Relaxed crystal structures

SrLaAlTiO6 (Pmmm), relaxed in r2SCAN:
{"group": "Pmmm", "cell": {"a": 5.441, "b": 5.41, "c": 3.869}, "sites": [["Ti", "1a", 0, 0, 0], ["Al", "1f", 0.5, 0.5, 0], ["Sr", "1g", 0, 0.5, 0.5], ["La", "1d", 0.5, 0, 0.5], ["O", "1c", 0, 0, 0.5], ["O", "1h", 0.5, 0.5, 0.5], ["O", "4y", 0.2576, 0.2468, 0]]}
